Relaxed surfaces of Tb2Pd5Ge2 (P4/mmm)

Miller indices refer to the conventional cell with roughly a = 4.2 Å, c = 9.1 Å. A slab's termination, or an adsorbate's site, needn't be the most stable one. Unless it was free, the lattice is the bulk crystal's, which may come from another functional.

A (112) slab (8 Ge, 20 Pd and 8 Tb atoms), relaxed in RPBE:
36
Lattice="6.042 0 0 0 11.015 0 0 0 24.3127" pbc="T T F"
Ge 0 1.164 7.512
Pd 1.472 10.348 8.338
Pd 4.57 10.348 8.338
Tb 0 7.672 8.384
Pd 1.599 5.187 8.5
Pd 4.443 5.187 8.5
Pd 3.021 7.707 8.516
Tb 3.021 2.355 8.552
Ge 0 3.269 8.851
Ge 3.021 10.481 10.248
Tb 0 0.515 10.829
Pd 1.47 8.598 10.777
Pd 4.572 8.598 10.777
Pd 0 6.048 10.89
Tb 3.021 6.028 10.882
Pd 1.463 3.487 10.962
Pd 4.579 3.487 10.962
Ge 3.021 1.612 11.539
Ge 0 8.818 12.774
Tb 0 4.402 13.43
Pd 3.021 4.382 13.423
Pd 1.558 6.943 13.35
Pd 4.484 6.943 13.35
Pd 1.551 1.832 13.536
Pd 4.491 1.832 13.536
Tb 3.021 9.915 13.484
Ge 0 10.964 14.065
Ge 3.021 7.161 15.461
Pd 0 2.723 15.797
Pd 1.422 5.244 15.813
Pd 4.62 5.244 15.813
Tb 0 8.075 15.761
Tb 3.021 2.758 15.929
Pd 1.549 0.082 15.974
Pd 4.493 0.082 15.974
Ge 3.021 9.266 16.801

A (112) slab with O added as an adsorbate (8 Ge, 1 O, 20 Pd and 8 Tb atoms), relaxed in RPBE with the first 18 atoms held:
37
Lattice="6.042 0 0 0 11.015 0 0 0 24.3127" pbc="T T F"
Ge 0 1.164 6.262
Tb 0 7.672 7.134
Pd 1.472 10.348 7.088
Pd 4.57 10.348 7.088
Tb 3.021 2.355 7.302
Pd 1.599 5.187 7.25
Pd 4.443 5.187 7.25
Pd 3.021 7.707 7.266
Ge 0 3.269 7.601
Ge 3.021 10.481 8.998
Pd 1.47 8.598 9.527
Pd 4.572 8.598 9.527
Tb 0 0.515 9.579
Pd 0 6.048 9.64
Tb 3.021 6.028 9.632
Pd 1.463 3.487 9.712
Pd 4.579 3.487 9.712
Ge 3.021 1.612 10.289
Ge 6.04 8.862 11.528
Pd 1.52 6.984 12.048
Pd 4.493 6.992 12.111
Pd 3.005 4.407 12.164
Tb 6.035 4.415 12.165
Tb 3.046 9.935 12.24
Pd 1.563 1.836 12.289
Pd 4.52 1.851 12.25
Ge 0.035 10.978 12.884
Ge 2.938 7.092 14.107
Pd 6.026 2.718 14.539
Pd 4.585 5.225 14.521
Pd 1.378 5.212 14.565
Pd 4.421 0.167 14.676
Tb 3.007 2.785 14.674
Pd 1.613 0.072 14.782
Tb 5.993 8.147 14.846
Ge 3.121 9.232 15.618
O 4.637 8.527 16.392

A (112) slab with O added as an adsorbate (8 Ge, 1 O, 20 Pd and 8 Tb atoms), relaxed in RPBE with the first 18 atoms held:
37
Lattice="6.042 0 0 0 11.015 0 0 0 24.3127" pbc="T T F"
Ge 0 1.164 6.262
Tb 0 7.672 7.134
Pd 1.472 10.348 7.088
Pd 4.57 10.348 7.088
Tb 3.021 2.355 7.302
Pd 1.599 5.187 7.25
Pd 4.443 5.187 7.25
Pd 3.021 7.707 7.266
Ge 0 3.269 7.601
Ge 3.021 10.481 8.998
Pd 1.47 8.598 9.527
Pd 4.572 8.598 9.527
Tb 0 0.515 9.579
Pd 0 6.048 9.64
Tb 3.021 6.028 9.632
Pd 1.463 3.487 9.712
Pd 4.579 3.487 9.712
Ge 3.021 1.612 10.289
Ge 0 8.821 11.543
Pd 1.538 6.949 12.068
Pd 4.504 6.949 12.068
Tb 0 4.386 12.173
Pd 3.021 4.368 12.242
Tb 3.021 9.891 12.213
Pd 1.548 1.823 12.271
Pd 4.494 1.823 12.271
Ge 0 10.975 12.828
Ge 3.021 7.136 14.095
Pd 0 2.614 14.515
Pd 1.487 5.178 14.55
Pd 4.555 5.178 14.55
Pd 1.566 0.036 14.723
Pd 4.476 0.036 14.723
Tb 3.021 2.702 14.698
Tb 0 8.026 14.795
Ge 3.021 9.209 15.572
O 0 6.208 15.759

A (112) slab with CO added as an adsorbate (1 C, 8 Ge, 1 O, 20 Pd and 8 Tb atoms), relaxed in RPBE with the first 18 atoms held:
38
Lattice="6.042 0 0 0 11.015 0 0 0 24.3127" pbc="T T F"
Ge 0 1.164 6.262
Tb 0 7.672 7.134
Pd 1.472 10.348 7.088
Pd 4.57 10.348 7.088
Tb 3.021 2.355 7.302
Pd 1.599 5.187 7.25
Pd 4.443 5.187 7.25
Pd 3.021 7.707 7.266
Ge 0 3.269 7.601
Ge 3.021 10.481 8.998
Pd 1.47 8.598 9.527
Pd 4.572 8.598 9.527
Tb 0 0.515 9.579
Pd 0 6.048 9.64
Tb 3.021 6.028 9.632
Pd 1.463 3.487 9.712
Pd 4.579 3.487 9.712
Ge 3.021 1.612 10.289
Ge 0 8.809 11.519
Tb 0 4.415 12.137
Pd 1.557 6.936 12.122
Pd 4.485 6.936 12.122
Pd 3.021 4.385 12.206
Tb 3.021 9.899 12.191
Pd 1.539 1.863 12.294
Pd 4.504 1.863 12.294
Ge 0 10.956 12.767
Ge 3.021 7.217 14.232
Tb 0 8.256 14.505
Pd 0 2.782 14.598
Pd 1.422 5.257 14.591
Pd 4.62 5.257 14.591
Pd 1.53 0.132 14.703
Pd 4.512 0.132 14.703
Tb 3.021 2.722 14.655
Ge 3.021 9.337 15.543
C 0 4.44 15.953
O 0 4.399 17.145

A (112) slab with CO added as an adsorbate (1 C, 8 Ge, 1 O, 20 Pd and 8 Tb atoms), relaxed in RPBE with the first 18 atoms held:
38
Lattice="6.042 0 0 0 11.015 0 0 0 24.3127" pbc="T T F"
Ge 0 1.164 6.262
Tb 0 7.672 7.134
Pd 1.472 10.348 7.088
Pd 4.57 10.348 7.088
Tb 3.021 2.355 7.302
Pd 1.599 5.187 7.25
Pd 4.443 5.187 7.25
Pd 3.021 7.707 7.266
Ge 0 3.269 7.601
Ge 3.021 10.481 8.998
Pd 1.47 8.598 9.527
Pd 4.572 8.598 9.527
Tb 0 0.515 9.579
Pd 0 6.048 9.64
Tb 3.021 6.028 9.632
Pd 1.463 3.487 9.712
Pd 4.579 3.487 9.712
Ge 3.021 1.612 10.289
Ge 0 8.866 11.525
Tb 6.041 4.436 12.148
Pd 1.547 6.967 12.084
Pd 4.494 6.968 12.084
Pd 3.02 4.405 12.18
Tb 3.02 9.948 12.236
Pd 1.538 1.893 12.31
Pd 4.502 1.895 12.313
Ge 6.041 11.007 12.824
Ge 3.02 7.18 14.175
Pd 1.441 5.261 14.515
Pd 4.597 5.259 14.514
Tb 6.041 8.171 14.503
Pd 1.55 0.051 14.739
Pd 4.487 0.052 14.739
Pd 6.038 2.626 14.681
Tb 3.018 2.729 14.679
Ge 3.02 9.229 15.55
C 0.012 2.929 16.568
O 0.003 3.125 17.714
